Relaxed surfaces of RbPb2I5 (I4/mcm)

Miller indices refer to the conventional cell with roughly a = 9.0 Å, c = 15.4 Å. A slab's termination, or an adsorbate's site, needn't be the most stable one. Unless it was free, the lattice is the bulk crystal's, which may come from another functional.

A (101) slab (40 I, 16 Pb and 8 Rb atoms), relaxed in r2SCAN+rVV10 with the first 26 atoms held:
64
Lattice="9.9183 0 0 -1.8605 15.9609 0 0 0 31.3338" pbc="T T F"
Pb 6.608 5.068 13.05
Pb 0.718 13.048 13.05
I 3.469 4.796 13.402
I 7.498 12.776 13.402
Rb 8.834 0.547 13.738
Rb 2.945 8.528 13.738
I -0.369 6.734 14.073
I 3.66 14.714 14.073
Pb 3.875 1.44 14.426
Pb 7.904 9.421 14.426
I 6.759 3.135 15.558
I 0.87 11.115 15.558
I 5.889 7.041 15.667
I 0 15.022 15.667
I 0.991 2.967 15.776
I 5.02 10.948 15.776
Pb 3.875 4.662 16.908
Pb 7.904 12.642 16.908
I 2.23 7.349 17.261
I 6.259 15.329 17.261
Rb 8.834 5.555 17.596
Rb 2.945 13.535 17.596
I 4.281 1.306 17.931
I 8.31 9.286 17.931
Pb 1.142 1.034 18.284
Pb 5.171 9.015 18.284
I 3.961 12.604 7.744
I 4.915 1.024 7.95
I -0.942 9.015 8.03
Pb 1.839 10.629 9.247
Pb 7.542 2.448 9.276
I 6.363 5.325 9.314
I 0.28 13.271 9.53
Rb 6.916 11.516 9.877
Rb 3.097 3.59 9.956
Pb 3.41 14.65 9.999
I 2.359 7.247 10.056
I 6.477 15.245 10.072
Pb -0.721 7.173 10.509
I -0.303 3.761 11.316
I 3.598 11.607 11.679
I 5.979 2.073 11.82
I 2.271 0.449 11.934
I 6.24 8.387 11.913
I -0.023 10.006 11.861
I 5.479 5.653 19.399
I -0.351 13.675 19.421
I 1.771 4.029 19.514
I 5.912 12.057 19.473
I 2.291 10.456 19.655
I 8.053 2.341 20.018
Pb 6.61 14.89 20.825
I -0.588 6.818 21.262
Pb 2.48 7.413 21.335
I 3.53 14.816 21.278
Rb 4.653 2.512 21.378
Rb -1.026 10.546 21.457
I 5.61 8.792 21.803
I 1.387 0.777 22.02
Pb 0.208 3.654 22.058
Pb 4.05 11.434 22.087
I 6.832 13.048 23.304
I 2.835 5.078 23.384
I 1.929 9.458 23.59

A (112) slab (30 I, 12 Pb and 6 Rb atoms), relaxed in r2SCAN+rVV10 with the first 20 atoms held:
48
Lattice="9.9183 0 0 0 12.6427 0 0 0 30.5134" pbc="T T F"
I 9.358 3.161 12.398
I 1.861 0 12.821
I 1.861 6.321 12.821
I 4.281 9.482 13.244
Pb 1.142 9.482 13.69
I 8.119 7.538 13.896
I 8.119 11.426 13.896
I 2.73 3.161 15.119
Rb 4.805 0 15.257
Pb 9.764 1.127 15.257
Pb 9.764 5.194 15.257
Rb 4.805 6.321 15.257
I 6.88 3.161 15.394
I 1.491 7.538 16.617
I 1.491 11.426 16.617
Pb 8.468 9.482 16.824
I 5.329 9.482 17.269
I 7.75 0 17.692
I 7.75 6.321 17.692
I 0.252 3.161 18.115
I 5.678 0.036 7.75
I 8.137 3.351 8.394
Pb 5.283 2.858 9.024
I 2.418 5.191 8.963
I 2.059 1.233 9.09
I 6.39 9.186 9.675
Pb 3.973 11.633 10.164
Rb 8.723 12.529 10.181
Rb 8.907 6.387 10.307
I 1.061 9.512 10.414
Pb 3.898 7.462 10.624
I 5.593 1.18 11.699
I 5.628 5.127 11.654
Pb 2.44 3.146 11.839
Pb 7.171 3.146 18.674
I 4.017 1.18 18.814
I 3.982 5.127 18.86
Pb 5.713 7.462 19.89
I 8.55 9.512 20.099
Rb 0.703 6.387 20.207
Pb 5.637 11.633 20.349
Rb 0.888 12.529 20.332
I 3.22 9.186 20.838
I 7.552 1.233 21.423
Pb 4.328 2.858 21.489
I 7.193 5.191 21.551
I 1.474 3.351 22.119
I 3.933 0.036 22.763

A (102) slab (40 I, 16 Pb and 8 Rb atoms), relaxed in r2SCAN+rVV10 with the first 28 atoms held:
64
Lattice="8.9398 0 0 0 23.523 0 0 0 26.4826" pbc="T T F"
I 5.845 9.329 11.059
I 3.095 21.091 11.059
I 1.375 3.74 11.4
I 7.565 15.501 11.4
I 0 0 11.789
Rb 4.47 5.881 11.789
I 0 11.761 11.789
Rb 4.47 17.642 11.789
I 1.375 8.021 12.178
I 7.565 19.783 12.178
I 5.845 2.432 12.519
I 3.095 14.194 12.519
Pb 3.032 10.669 12.723
Pb 5.908 22.43 12.723
Pb 7.502 9.457 13.759
Pb 1.438 21.218 13.759
I 7.565 5.932 13.964
I 1.375 17.693 13.964
I 3.095 0.343 14.305
I 5.845 12.104 14.305
Rb 0 2.483 14.694
I 4.47 8.364 14.694
Rb 0 14.245 14.694
I 4.47 20.125 14.694
I 3.095 4.624 15.082
I 5.845 16.385 15.082
I 1.375 10.796 15.423
I 7.565 22.558 15.423
I 1.16 0.918 8.026
I 7.78 12.68 8.026
Pb 1.468 4.603 8.419
I 2.96 7.145 8.448
Pb 7.472 16.364 8.419
I 5.98 18.906 8.448
I 4.529 3.259 8.688
I 4.41 15.02 8.688
I 7.632 5.721 9.03
Rb 8.927 9.2 9.017
I 1.307 17.483 9.03
Rb 0.013 20.961 9.017
I 3.089 11.33 9.25
I 5.851 23.091 9.25
Pb 7.375 2.199 9.877
Pb 1.565 13.961 9.877
Pb 3.087 1.098 10.458
Pb 5.853 12.86 10.458
Pb 1.383 7.266 16.024
Pb 7.557 19.027 16.024
Pb 6.035 6.165 16.606
Pb 2.905 17.926 16.606
I 7.559 8.796 17.233
I 1.381 20.557 17.233
I 5.777 2.643 17.453
Rb 4.457 10.926 17.466
I 3.163 14.404 17.453
Rb 4.483 22.687 17.466
I 8.88 5.105 17.795
I 0.06 16.867 17.795
I 1.51 1.219 18.035
I 7.43 12.981 18.035
Pb 3.002 3.761 18.063
Pb 5.937 15.523 18.063
I 3.31 7.446 18.456
I 5.63 19.207 18.456

A (103) slab (60 I, 24 Pb and 12 Rb atoms), relaxed in r2SCAN+rVV10 with the first 38 atoms held:
96
Lattice="16.069 0 0 4.9735 17.1739 0 0 0 29.3152" pbc="T T F"
Rb 10.426 1.634 12.444
I 14.194 1.974 12.377
Rb 12.913 10.221 12.444
I 16.68 10.561 12.377
I 7.424 3.935 12.512
I 9.91 12.522 12.512
Pb 1.505 1.061 12.839
Pb 3.992 9.648 12.839
I 14.001 6.683 13.229
I 16.488 15.27 13.229
I 17.217 4.321 13.551
I 19.704 12.908 13.551
I 4.364 1.958 13.873
I 6.851 10.545 13.873
Pb 16.861 7.581 14.263
Pb 19.348 16.168 14.263
I 10.942 4.707 14.59
I 13.429 13.294 14.59
I 4.172 6.668 14.725
Rb 7.939 7.008 14.658
I 6.659 15.255 14.725
Rb 10.426 15.595 14.658
Pb 14.287 3.673 15.052
Pb 16.774 12.259 15.052
I 8.263 0.829 15.442
I 10.75 9.416 15.442
I 12.244 1.108 15.764
I 14.731 9.695 15.764
I 16.225 1.386 16.086
I 18.711 9.973 16.086
Pb 12.687 7.13 16.476
Pb 15.174 15.717 16.476
I 6.733 4.135 16.803
I 9.22 12.722 16.803
Rb 2.966 3.795 16.871
I 16.032 6.095 16.938
Rb 5.453 12.382 16.871
I 18.519 14.682 16.938
I 8.085 8.078 7.774
I 10.513 16.816 7.804
Rb 6.898 16.64 8.24
I 5.264 4.54 8.814
Pb 11.531 7.569 8.81
I 10.965 10.892 8.798
I 7.755 13.178 8.76
Pb 13.986 16.13 8.837
I 8.56 2.28 8.862
I 14.334 8.334 9.42
I 16.815 16.821 9.387
I 11.689 4.63 9.629
I 14.116 13.179 9.678
Pb 8.074 5.379 9.856
Pb 10.616 13.899 9.886
I 2.118 2.525 10.094
Pb 8.217 10.042 10.11
Pb 5.841 1.636 10.223
I 4.736 11.127 10.17
Rb 15.323 4.925 10.342
Rb 17.793 13.405 10.331
I 4.604 15.763 10.939
I 2.133 7.253 11.024
I 6.152 7.528 11.36
I 8.632 16.122 11.378
I 10.165 7.911 11.557
I 12.667 16.472 11.585
Pb 4.093 5.062 12.018
Pb 6.564 13.509 12.035
Pb 10.148 3.312 17.298
Pb 12.58 11.749 17.268
I 4.031 0.357 17.744
I 6.527 8.952 17.754
I 12.221 15.08 17.941
I 9.729 6.494 17.955
I 12.978 4.111 18.296
I 15.437 12.632 18.372
Rb 14.156 0.592 18.969
Rb 16.615 9.11 18.989
Pb 6.851 1.323 19.105
I 12.845 8.78 19.143
I 10.465 0.091 19.225
Pb 9.309 9.727 19.2
Pb 9.359 14.265 19.429
Pb 6.955 5.684 19.466
I 3.51 6.972 19.687
I 5.991 15.546 19.655
I 16.823 2.903 19.901
I 19.265 11.497 19.912
Pb 2.725 0.782 20.488
I 4.918 3.329 20.481
I 8.903 3.485 20.495
Pb 5.199 9.374 20.506
I 7.427 11.914 20.494
I 11.373 12.12 20.555
Rb 13.968 14.571 21.076
I 8.378 7.999 21.541
I 11.021 16.66 21.522

A (001) slab (20 I, 8 Pb and 4 Rb atoms), relaxed in r2SCAN+rVV10:
32
Lattice="8.9398 0 0 0 8.9398 0 0 0 31.1857" pbc="T T F"
Rb 0 0 8.224
I 5.876 1.382 9.545
I 1.382 3.063 9.545
I 7.558 5.876 9.545
I 3.063 7.558 9.545
Pb 3.02 1.481 11.704
Pb 7.458 3.02 11.704
I 4.47 4.47 11.677
Pb 1.481 5.92 11.704
Pb 5.92 7.458 11.704
I 0 0 11.823
I 5.84 1.396 13.847
I 1.396 3.1 13.847
I 7.544 5.84 13.847
I 3.1 7.544 13.847
Rb 0 0 15.624
Rb 4.47 4.47 15.561
I 3.074 1.37 17.339
I 7.57 3.074 17.339
I 1.37 5.866 17.339
I 5.866 7.57 17.339
I 4.47 4.47 19.363
I 0 0 19.509
Pb 5.951 1.45 19.482
Pb 1.45 2.989 19.482
Pb 7.49 5.951 19.482
Pb 2.989 7.49 19.482
I 3.088 1.406 21.641
I 7.533 3.088 21.641
I 1.406 5.852 21.641
I 5.852 7.533 21.641
Rb 4.47 4.47 22.962

A (100) slab (30 I, 12 Pb and 6 Rb atoms), relaxed in r2SCAN+rVV10 with the first 16 atoms held:
48
Lattice="8.9398 0 0 0 15.2857 0 0 0 27.935" pbc="T T F"
I 4.47 0 12.42
Rb 4.47 3.821 12.42
I 4.47 7.643 12.42
Rb 4.47 11.464 12.42
I 1.375 2.135 13.795
I 7.565 5.508 13.795
I 7.565 9.778 13.795
I 1.375 13.151 13.795
Pb 7.502 0 13.858
Pb 1.438 7.643 13.858
Pb 3.032 0 15.452
I 5.845 2.135 15.515
I 3.095 5.508 15.515
Pb 5.908 7.643 15.452
I 3.095 9.778 15.515
I 5.845 13.151 15.515
I 8.656 0 7.742
I 0.283 7.643 7.742
Rb 0 3.821 8.131
Rb 0 11.464 8.131
I 3.179 2.163 9.153
I 5.76 5.48 9.153
I 5.76 9.806 9.153
I 3.179 13.123 9.153
Pb 5.891 0 9.588
Pb 3.049 7.643 9.588
Pb 1.439 0 10.532
Pb 7.501 7.643 10.532
I 7.568 2.143 11.053
I 1.371 5.5 11.053
I 1.371 9.785 11.053
I 7.568 13.143 11.053
I 0.043 0 16.85
I 8.897 7.643 16.85
Rb 0 3.821 16.981
Rb 0 11.464 16.981
Pb 5.844 0 18.283
Pb 3.095 7.643 18.283
I 3.162 2.027 18.433
I 5.778 5.616 18.433
I 5.778 9.67 18.433
I 3.162 13.258 18.433
Pb 0.997 0 19.747
Pb 7.943 7.643 19.747
I 7.501 2.095 19.984
I 1.439 5.548 19.984
I 1.439 9.738 19.984
I 7.501 13.19 19.984

A (114) slab (40 I, 16 Pb and 8 Rb atoms), relaxed in r2SCAN+rVV10 with the first 26 atoms held:
64
Lattice="12.6427 0 0 6.3214 14.7733 0 0 0 28.9812" pbc="T T F"
Pb 9.482 10.328 12.272
I 5.105 5.554 12.663
I 13.859 5.554 12.663
Rb 6.321 1.977 12.855
Rb 12.643 1.977 12.855
I 6.321 9.364 12.855
I 12.643 9.364 12.855
I 7.538 13.173 13.047
I 11.426 13.173 13.047
Pb 15.803 8.399 13.439
I 9.482 3.891 13.669
I 15.803 11.509 14.053
Pb 7.449 6.659 14.491
Pb 11.516 6.659 14.491
I 3.161 1.808 14.928
I 9.482 9.427 15.312
Pb 3.161 4.919 15.543
I 7.538 0.145 15.934
I 11.426 0.145 15.934
I 6.321 3.954 16.126
I 12.643 3.954 16.126
Rb 6.321 11.341 16.126
Rb 12.643 11.341 16.126
I 5.105 7.763 16.318
I 13.859 7.763 16.318
Pb 9.482 2.989 16.709
I 2.933 5.529 8.309
Pb 1.656 2.828 8.37
I 15.825 12.553 8.409
Pb 9.15 1.194 9.185
I 6.524 14.588 9.235
I 7.495 10.736 9.34
I 11.387 10.845 9.331
I 12.573 14.717 9.341
I 11.703 3.739 9.51
Rb 6.223 7.166 9.65
Rb 12.69 7.362 9.702
I 7.642 3.738 9.811
I 15.836 9.217 10.4
Pb 9.279 13.753 10.547
I 3.114 2.108 10.935
Pb 17.759 11.968 10.865
Pb 13.667 12.19 10.875
I 9.476 7.256 11.579
I 9.516 0.125 11.967
I 9.448 13.193 17.015
I 9.488 6.062 17.402
I 15.85 11.21 18.046
Pb 5.297 1.127 18.106
Pb 1.205 1.35 18.116
Pb 16.007 14.338 18.434
I 3.128 4.101 18.581
I 11.322 9.58 19.17
Rb 6.274 5.956 19.279
Rb 12.741 6.151 19.331
I 7.262 9.578 19.471
I 11.469 2.581 19.641
I 12.713 13.374 19.64
I 7.577 2.473 19.65
I 6.119 13.503 19.746
Pb 9.814 12.124 19.796
I 3.139 0.764 20.572
Pb 4.665 10.49 20.611
I 3.388 7.789 20.672

A (110) slab (20 I, 8 Pb and 4 Rb atoms), relaxed in r2SCAN+rVV10 with the first 12 atoms held:
32
Lattice="9.9183 0 0 -1.8605 9.7422 0 0 0 28.5427" pbc="T T F"
Pb 2.014 2.436 12.238
I 7.689 5.946 12.327
I 4.398 8.667 12.327
I 9.049 2.298 14.271
I 4.899 2.573 14.271
I 1.608 5.294 14.271
Pb 4.747 5.74 14.271
Pb 7.339 8.874 14.271
I 0.56 9.319 14.271
I 7.689 5.946 16.215
I 4.398 8.667 16.215
Pb 2.014 2.436 16.305
I 7.41 0.307 8.04
I -1.088 7.336 8.04
Pb 0.558 0.674 8.304
I 3.538 0.922 9.905
I 0.242 3.648 9.905
Pb 6.108 7.384 10.044
I 4.042 4.887 11.004
Rb 6.852 2.418 11.084
Rb 1.09 7.184 11.084
I 8.011 9.686 11.183
I 4.076 4.928 17.36
Rb 7.095 2.453 17.459
Rb 1.078 7.429 17.459
I 8.045 9.726 17.539
Pb 5.979 7.229 18.499
I 3.787 1.223 18.637
I 0.491 3.949 18.637
Pb 3.471 4.197 20.238
I 6.538 4.564 20.503
I 3.257 7.278 20.503

A (111) slab (40 I, 16 Pb and 8 Rb atoms), relaxed in r2SCAN+rVV10 with the first 22 atoms held:
64
Lattice="12.6427 0 0 -6.3214 16.5412 0 0 0 27.5831" pbc="T T F"
I 3.161 7.085 12.023
I 0 4.647 12.331
I 6.321 4.647 12.331
Pb -1.127 12.918 12.331
Pb 7.449 12.918 12.331
I 9.482 2.209 12.64
I 1.217 14.891 13.147
I 5.105 14.891 13.147
I -3.161 10.202 13.312
Pb 3.161 4.216 13.373
Rb 0 8.178 13.792
Rb 6.321 8.178 13.792
Pb 3.161 12.14 14.21
I 9.482 6.155 14.271
I 1.217 1.466 14.436
I 5.105 1.466 14.436
I -3.161 14.148 14.944
Pb -1.127 3.439 15.252
Pb 7.449 3.439 15.252
I 0 11.71 15.252
I 6.321 11.71 15.252
I 3.161 9.272 15.56
I 2.971 7.589 7.715
Rb 0.49 10.332 8.25
I -1.175 3.933 8.495
I 7.449 3.986 8.495
Pb -3.168 14.32 8.657
I 0.157 13.981 9.14
I 9.541 0.124 9.176
I 6.468 14.214 9.252
Pb 1.081 5.767 9.588
Pb 5.235 5.913 9.605
I -3.057 11.568 9.708
I -1.163 7.813 10.141
I 3.18 3.112 10.239
I 7.505 7.838 10.18
Rb 6.447 1.216 10.744
Pb 3.107 14.119 10.665
Rb -0.038 1.203 10.815
Pb 9.411 5.162 10.816
I -2.98 15.663 11.321
I 5.097 11.057 11.568
I 1.248 10.944 11.664
I 5.073 5.413 15.919
I 1.224 5.3 16.016
I 9.302 0.694 16.262
Pb -3.09 11.194 16.768
Rb -0.126 15.14 16.839
Rb 6.36 15.154 16.768
Pb 3.215 2.237 16.918
I 3.142 13.245 17.344
I -1.183 8.519 17.403
I 7.485 8.544 17.442
I 9.379 4.789 17.875
Pb 1.086 10.443 17.978
Pb 5.241 10.59 17.995
I -0.147 2.143 18.331
I 6.164 2.376 18.443
I -3.22 16.233 18.407
Pb 9.489 2.036 18.926
I -1.128 12.371 19.088
I 7.496 12.424 19.088
Rb 5.831 6.025 19.333
I 3.35 8.768 19.868

A (211) slab (60 I, 24 Pb and 12 Rb atoms), relaxed in r2SCAN+rVV10 with the first 38 atoms held:
96
Lattice="16.069 0 0 2.6767 19.6552 0 0 0 27.5036" pbc="T T F"
I 13.582 0.339 11.818
I 5.703 2.412 11.763
I 14.921 10.166 11.818
I 7.041 12.239 11.763
I 6.731 8.093 11.872
I 8.069 17.921 11.872
I 1.494 0.169 12.208
I 2.832 9.997 12.208
I 12.971 6.738 12.508
I 14.309 16.566 12.508
Rb 16.738 6.947 12.785
Rb 18.077 16.774 12.785
I 8.762 4.496 12.953
I 10.1 14.324 12.953
Pb 9.59 7.551 13.13
Pb 10.929 17.379 13.13
Pb 5.417 5.361 13.684
Pb 6.755 15.189 13.684
Pb 15.626 2.093 13.819
I 2.487 3.727 13.752
Pb 16.964 11.921 13.819
I 3.825 13.555 13.752
Pb 12.79 9.731 14.374
Pb 14.129 19.559 14.374
I 12.281 2.959 14.551
I 13.619 12.786 14.551
Rb 4.304 0.508 14.719
Rb 5.643 10.336 14.719
I 8.072 0.716 14.996
I 9.41 10.544 14.996
I 3.479 7.286 15.295
I 4.818 17.113 15.295
I 15.65 9.189 15.631
I 16.988 19.017 15.631
I 15.34 5.043 15.74
I 7.46 7.116 15.686
I 16.678 14.871 15.74
I 8.799 16.944 15.686
I 12.805 1.2 7.946
I 6.235 13.524 7.902
I 14.181 10.993 7.973
I 2.707 1.005 8.169
I 8.525 3.041 8.323
I 3.899 10.29 8.266
I 10.25 12.787 8.433
Rb 7.797 10.084 8.888
Rb 6.497 0.106 8.995
I 16.111 7.384 9.106
I 17.413 17.23 9.061
Pb 15.504 0.488 9.304
Pb 17.067 10.323 9.413
I 9.867 6.819 9.646
I 11.376 16.724 9.609
Pb 13.163 8.599 9.814
Pb 8.365 14.523 9.922
Pb 14.231 18.303 9.896
Pb 7.286 5 10.209
Pb 4.282 12.924 10.358
I 3.829 5.861 10.518
Rb 11.699 3.603 10.557
Pb 2.743 2.888 10.653
Rb 13.082 13.387 10.724
I 16.965 13.504 10.897
I 5.05 15.919 10.894
I 15.557 3.701 11.015
I 9.65 0.545 11.479
I 10.953 10.251 11.498
I 11.392 6.91 16.025
I 12.766 16.859 16.005
I 5.485 3.754 16.488
I 2.601 11.191 16.609
I 6.755 13.606 16.607
Rb 10.637 13.723 16.78
Rb 9.344 3.851 16.947
Pb 2.23 4.567 16.851
I 1.145 1.594 16.986
Pb 3.369 14.186 17.146
Pb 13.757 2.455 17.295
Pb 9.489 8.807 17.607
Pb 15.354 12.587 17.581
Pb 10.556 18.511 17.69
I 11.175 0.636 17.858
I 12.343 10.386 17.895
Pb 6.652 16.787 18.091
Pb 5.538 6.967 18.199
I 4.931 0.071 18.398
I 6.306 9.88 18.443
Rb 14.545 7.349 18.508
Rb 15.923 17.026 18.615
I 13.469 14.323 19.07
I 12.517 4.414 19.181
I 3.751 16.82 19.238
I 2.266 6.449 19.335
I 9.538 16.117 19.53
I 8.237 6.255 19.557
I 17.484 13.586 19.601

A (100) slab (30 I, 12 Pb and 6 Rb atoms), relaxed in r2SCAN+rVV10 with the first 20 atoms held:
48
Lattice="8.9398 0 0 0 15.2857 0 0 0 29.3096" pbc="T T F"
I 4.47 0 12.42
Rb 4.47 3.821 12.42
I 4.47 7.643 12.42
Rb 4.47 11.464 12.42
I 1.375 2.135 13.795
I 7.565 5.508 13.795
I 7.565 9.778 13.795
I 1.375 13.151 13.795
Pb 7.502 0 13.858
Pb 1.438 7.643 13.858
Pb 3.032 0 15.452
I 5.845 2.135 15.515
I 3.095 5.508 15.515
Pb 5.908 7.643 15.452
I 3.095 9.778 15.515
I 5.845 13.151 15.515
I 0 0 16.89
Rb 0 3.821 16.89
I 0 7.643 16.89
Rb 0 11.464 16.89
I 8.679 15.252 7.73
Rb -0.001 3.527 8.152
I 3.216 2.165 9.163
I 6.001 5.624 9.234
I 3.289 13.075 9.152
I 5.962 9.79 9.327
Pb 3.505 7.822 9.549
Pb 5.895 15.185 9.585
Pb 1.421 15.156 10.389
I 1.331 5.673 10.788
I 1.341 9.717 10.863
I 7.546 2.126 11.087
Pb 7.588 7.706 11.058
I 7.603 13.122 11.063
I 3.076 2.126 18.222
I 3.133 13.122 18.246
Pb 3.118 7.706 18.252
I 5.811 9.717 18.446
I 5.801 5.673 18.522
Pb 5.891 15.156 18.921
Pb 1.425 15.185 19.724
Pb 7.975 7.822 19.761
I 1.492 9.79 19.983
I 7.686 2.165 20.147
I 1.531 5.624 20.075
I 7.759 13.075 20.157
Rb 4.469 3.527 21.158
I 4.209 15.252 21.58

A (114) slab (40 I, 16 Pb and 8 Rb atoms), relaxed in r2SCAN+rVV10 with the first 38 atoms held:
64
Lattice="12.6427 0 0 6.3214 14.7733 0 0 0 32.6354" pbc="T T F"
I 9.482 13.254 12.226
I 9.482 6.1 12.61
Pb 1.127 1.249 13.047
Pb 5.194 1.249 13.047
I 15.803 11.172 13.485
I 3.161 4.017 13.869
Pb 15.803 14.282 14.099
I 7.538 9.508 14.491
I 11.426 9.508 14.491
Rb 6.321 5.931 14.683
Rb 12.643 5.931 14.683
I 6.321 13.318 14.683
I 12.643 13.318 14.683
I 7.538 2.354 14.874
I 11.426 2.354 14.874
Pb 9.482 12.353 15.266
I 15.803 7.845 15.496
I 3.161 0.69 15.88
Pb 5.194 10.613 16.318
Pb 13.77 10.613 16.318
I 9.482 5.762 16.755
I 15.803 13.381 17.139
Pb 9.482 8.872 17.37
I 5.105 4.099 17.761
I 13.859 4.099 17.761
Rb 6.321 0.521 17.953
Rb 12.643 0.521 17.953
I 6.321 7.908 17.953
I 12.643 7.908 17.953
I 7.538 11.717 18.145
I 11.426 11.717 18.145
Pb 3.161 6.943 18.536
I 9.482 2.435 18.767
I 15.803 10.054 19.151
Pb 7.449 5.203 19.588
Pb 11.516 5.203 19.588
I 3.161 0.353 20.025
I 9.482 7.971 20.409
I 13.825 5.405 7.932
Rb 12.564 2.016 8.359
I 9.552 3.911 8.823
Pb 11.565 6.292 9.916
I 3.068 1.805 10.143
Pb 2.942 4.808 10.836
I 7.44 0.146 11.152
I 11.423 0.185 11.23
I 6.192 4.08 11.327
I 13.861 7.809 11.447
I 12.624 3.988 11.522
Rb 12.696 11.378 11.618
Pb 9.109 3.096 11.837
Pb 3.534 3.357 20.798
Rb 6.268 9.848 21.018
I 12.661 2.465 21.113
I 17.746 13.417 21.188
I 6.451 2.372 21.309
I 13.862 6.267 21.405
I 5.202 6.306 21.484
Pb 9.701 1.644 21.8
I 9.575 4.647 22.492
Pb 1.078 0.16 22.719
I 3.09 2.541 23.813
Rb 12.721 4.437 24.276
I 11.461 1.048 24.704

A (301) slab (80 I, 32 Pb and 16 Rb atoms), relaxed in r2SCAN+rVV10 with the first 42 atoms held:
128
Lattice="17.8795 0 0 -4.4699 23.3602 0 0 0 27.5994" pbc="T T F"
I 1.375 0.977 11.901
I 10.314 0.977 11.901
I -1.375 16.507 12.128
I 7.565 16.507 12.128
Rb 4.47 10.397 12.337
Rb 13.41 10.397 12.337
I 7.565 4.288 12.547
I 16.505 4.288 12.547
I 1.375 19.817 12.773
I 10.314 19.817 12.773
Pb 1.438 6.371 13.017
Pb 10.378 6.371 13.017
I 4.47 14.148 13.069
I 13.41 14.148 13.069
Pb -1.438 21.925 13.12
Pb 7.502 21.925 13.12
I -1.375 8.479 13.364
I 7.565 8.479 13.364
I 5.845 0.648 13.59
I 14.784 0.648 13.59
Rb 4.47 17.899 13.8
Rb 13.41 17.899 13.8
I 1.375 11.789 14.009
I 10.314 11.789 14.009
I 3.095 3.959 14.236
I 12.035 3.959 14.236
Pb -1.438 13.873 14.48
Pb 7.502 13.873 14.48
I 4.47 21.65 14.531
I 13.41 21.65 14.531
Pb 5.908 6.066 14.582
Pb 14.848 6.066 14.582
I 1.375 15.98 14.826
I 10.314 15.98 14.826
I 3.095 8.15 15.053
I 12.035 8.15 15.053
Rb 0 2.04 15.262
Rb 8.94 2.04 15.262
I -1.375 19.291 15.472
I 7.565 19.291 15.472
I 5.845 11.46 15.698
I 14.784 11.46 15.698
I 5.924 5.088 8.2
I 14.807 5.068 8.195
Rb -0.032 11.473 8.175
I 3.257 20.731 8.179
I 12.203 20.732 8.194
I 8.673 15.136 8.444
I -0.238 15.091 8.463
Pb 3.55 7.065 8.761
Pb 12.344 7.055 8.795
I 14.974 9.203 8.867
I 7.701 1.458 9.041
I 16.641 1.458 9.035
I 5.943 9.237 8.955
Pb -3.556 22.7 9.081
Pb 5.372 22.691 9.069
I 12.227 12.573 9.426
I 3.187 12.578 9.47
Rb 9.137 18.747 9.505
Rb 0.187 18.76 9.51
I 10.333 4.847 9.649
I 1.371 4.873 9.661
I -0.035 22.505 9.99
I 8.892 22.505 9.971
Pb 16.503 6.801 10.234
Pb 7.56 6.942 10.28
Pb 5.936 14.651 10.283
Pb 14.702 14.663 10.318
I 3.252 16.879 10.266
I 12.2 16.855 10.261
I 1.296 8.876 10.391
I 10.221 8.871 10.442
Rb 4.533 2.763 10.82
Rb 13.476 2.752 10.821
Pb 10.333 14.451 10.959
Pb 1.441 14.572 11.109
I -3.073 20.156 11.087
I 5.866 20.155 11.076
I 7.604 12.286 11.315
I -1.381 12.281 11.355
Pb 11.595 22.245 11.426
Pb 2.684 22.247 11.459
I 4.411 6.637 11.643
I 13.376 6.669 11.628
I -0.035 5.761 15.971
I 8.881 5.807 15.957
Pb 2.685 13.55 16.142
I 3.089 0.157 16.244
Pb 11.595 13.553 16.172
I 12.074 0.151 16.283
I 5.866 15.642 16.523
I 14.805 15.642 16.513
Pb 1.442 21.226 16.49
Pb 10.334 21.346 16.64
Rb 0.059 9.68 16.77
Rb 9.01 9.679 16.787
I 5.767 3.563 17.204
I 14.689 3.564 17.162
Pb 12.031 5.495 17.319
I 3.252 18.919 17.334
I 12.201 18.942 17.34
Pb -3.177 21.135 17.281
Pb 5.938 21.146 17.317
Pb 3.093 5.637 17.367
I -0.037 13.296 17.608
I 8.894 13.29 17.628
I 5.84 7.566 17.944
I 14.802 7.589 17.949
Rb 0.187 17.039 18.09
Rb 9.138 17.049 18.095
I 3.188 23.22 18.129
I 12.227 23.225 18.172
Pb 5.37 13.105 18.532
Pb 14.325 13.101 18.518
I 10.411 3.2 18.641
I 3.225 10.983 18.557
I 12.177 10.976 18.565
I 1.567 3.235 18.736
Pb 8.02 5.374 18.839
Pb 16.814 5.382 18.805
I -0.237 20.707 19.136
I 8.673 20.662 19.155
Rb 4.44 0.966 19.423
I 10.395 7.347 19.404
I 1.396 7.372 19.401
I 3.257 15.069 19.419
I 12.203 15.064 19.407

A (111) slab (40 I, 16 Pb and 8 Rb atoms), relaxed in r2SCAN+rVV10 with the first 40 atoms held:
64
Lattice="12.6427 0 0 -6.3214 16.5412 0 0 0 32.1357" pbc="T T F"
I 1.217 0.765 12.503
Pb 9.482 6.632 12.728
I 3.161 12.617 12.667
Rb 0 10.594 13.147
Rb 6.321 10.594 13.147
I 3.161 8.571 13.627
Pb -3.161 14.556 13.566
I -1.217 3.882 13.792
I 7.538 3.882 13.792
I 9.482 0.022 14.299
Pb 1.127 5.855 14.607
Pb 5.194 5.855 14.607
I 0 14.125 14.607
I 6.321 14.125 14.607
I -3.161 11.688 14.916
I -1.217 7.828 15.423
I 7.538 7.828 15.423
I 3.161 3.139 15.588
Pb 3.161 13.695 15.649
Rb 0 1.116 16.068
Rb 6.321 1.116 16.068
Pb 9.482 5.078 16.487
I -3.161 15.633 16.548
I 1.217 10.945 16.712
I 5.105 10.945 16.712
I 3.161 7.085 17.22
I 0 4.647 17.528
I 6.321 4.647 17.528
Pb -1.127 12.918 17.528
Pb 7.449 12.918 17.528
I 9.482 2.209 17.837
I 1.217 14.891 18.344
I 5.105 14.891 18.344
I -3.161 10.202 18.509
Pb 3.161 4.216 18.57
Rb 0 8.178 18.989
Rb 6.321 8.178 18.989
Pb 3.161 12.14 19.407
I 9.482 6.155 19.468
I 5.105 1.466 19.633
I 1.385 6.124 8.083
Pb -0.892 8.024 9.092
I 1.348 10.122 9.633
I 9.686 5.442 9.815
Rb 0.104 3.566 10.358
Pb 3.136 7.398 10.73
I -5 13.367 10.969
I -2.998 9.475 11.318
I 6.289 7.114 11.67
I 0.077 7.052 11.782
I 3.182 4.576 12.037
Pb 5.269 15.138 12.015
Pb 7.374 3.635 20.121
I -3.182 14.196 20.099
I -0.077 11.72 20.354
I 6.353 11.659 20.466
I 2.998 9.298 20.818
I 5 5.405 21.167
Pb -3.136 11.374 21.405
Rb -0.104 15.206 21.778
I 2.956 13.33 22.321
I -1.348 8.65 22.503
Pb 0.892 10.749 23.043
I -1.385 12.648 24.053
